Tetragonal KRb3Li4Te4 from first principles

KRb3Li4Te4 was modelled from RbLiTe (P4/nmm; itself a constructed crystal) by replacing 25% of the Rb by K in an ordered pattern.

Method
Our DFT code relaxed the cell in HSE06, with our DFT code's soft PAW datasets, plane waves to 420 eV, Gaussian smearing of 0.02 eV. That geometry also served for AK13 (VASP). A copy was also relaxed with the machine-learned potential PET-OMat-S and PBEsol (our DFT code).

Computing times, on virtual CPUs of a shared AMD EPYC server
Method | k-points | One run
HSE06 (our DFT code) | 4×4×4 | 75 s on 4 CPUs
PBEsol (our DFT code) | 4×4×4 | 33 s on 1 CPU
r2SCAN (our DFT code) | 4×4×4 | 70 s on 1 CPU
AK13 (VASP) | 4×4×4 | not given
PET-OMat-S | n/a | under 1 s on 1 CPU
One run is the wall time to compute the 12-atom cell from scratch, at fixed geometry with those k-points, plus any analysis of its bands, orbitals and charges, which differs between methods.

Spin-orbit coupling is left out of the properties listed below, though the crystal holds Te. AK13 is Armiento and Kümmel's GGA for exchange, whose potential mimics the derivative discontinuity, with no correlation.

Structure
Tetragonal, I4mm (No. 107), with a = 6.953 Å, c = 15.822 Å
Li 8c (0.249, 0.249, 0.2504)
K 2a (0, 0, 0.9108)
Rb 2a (0, 0, 0.4201), 4b (0, 1/2, 0.0819)
Te 2a (0, 0, 0.1541), 2a (0, 0, 0.6590), 4b (0, 1/2, 0.3451)

Properties
Property | HSE06 | PET-OMat-S | PBEsol | AK13
Band gap (eV) | 3.11 | n/a | 2.32 | 5.02
Formation energy (eV/atom) | −1.194 | −1.076 | −1.067 | n/a
Volume per atom (Å³) | 31.87 | 32.38 | 30.79 | n/a
Mean static permittivity | n/a | n/a | 8.5 | n/a
Bulk modulus (GPa) | 19 | 18 | 20 | n/a
Harmonic-mean electron mass (m_e) | 0.250 | n/a | 0.232 | 0.739
Mean electronic permittivity | n/a | n/a | 4.59 | n/a
Shear modulus (GPa) | 11 | 11 | 11 | n/a
Debye temperature from elasticity (K) | 185 | 180 | 185 | n/a

In HSE06 the gap is nearly direct in this ordered cell.

Stability
At 0 K, PBEsol finds no imaginary vibration at the zone centre.